Na3AlPbSe4 (P-43m)

Na3AlPbSe4 was derived from Na3ScPbSe4 (P-43m; itself a randomly generated crystal) by replacing Sc by Al.

Structure relaxed by LDA in our DFT code. Also run on that structure: the hybrid HSE06 (VASP). Relaxed separately: the machine-learned potential PET-OMat-S and r2SCAN (VASP).

Computing times, on virtual CPUs of a shared Intel Xeon (Granite Rapids) server
Method | k-points | One run
LDA (our DFT code) | 4×4×4 | 34 s on 1 CPU
r2SCAN (VASP) | 4×4×4 | not given
HSE06 (VASP) | 3×3×3 | not given
PET-OMat-S | n/a | under 1 s on 1 CPU
One run is the wall time to compute the 9-atom cell from scratch, at fixed geometry with those k-points, plus any analysis of its bands, orbitals and charges, which differs between methods.

The HSE06 k-mesh misses a band edge, which was reached by a step of 0.38 eV along the LDA bands. Spin-orbit coupling is left out of the properties listed below, though the crystal holds Pb.

The crystal is cubic (P-43m). Its primitive cell in POSCAR format:
Na3AlPbSe4
1.0
6.2162 0 0
0 0 6.2162
0 -6.2162 0
Na Al Se Pb
3 1 4 1
Direct
0 0.5 0
0.5 0 0
0 0 0.5
0.5 0.5 0.5
0.7268 0.7268 0.7268
0.2732 0.2732 0.7268
0.7268 0.2732 0.2732
0.2732 0.7268 0.2732
0 0 0

Al has 4 Se at 2.44 Å.

Band gap (eV): LDA gives 1.14, HSE06 gives 1.97, r2SCAN gives 1.41
Formation energy (eV/atom): LDA gives −0.642, PET-OMat-S gives −0.682
Volume per atom (Å³): LDA gives 26.69, PET-OMat-S gives 28.92, r2SCAN gives 27.82
Bulk modulus (GPa): LDA gives 41
Shear modulus (GPa): LDA gives 8
Highest TO phonon at Γ (cm⁻¹): LDA gives 255, PET-OMat-S gives 237

In LDA the gap is direct; the valence edge is mainly Se p; the conduction edge is mainly Pb p.

At 0 K, LDA finds a vibration that is very soft or unstable.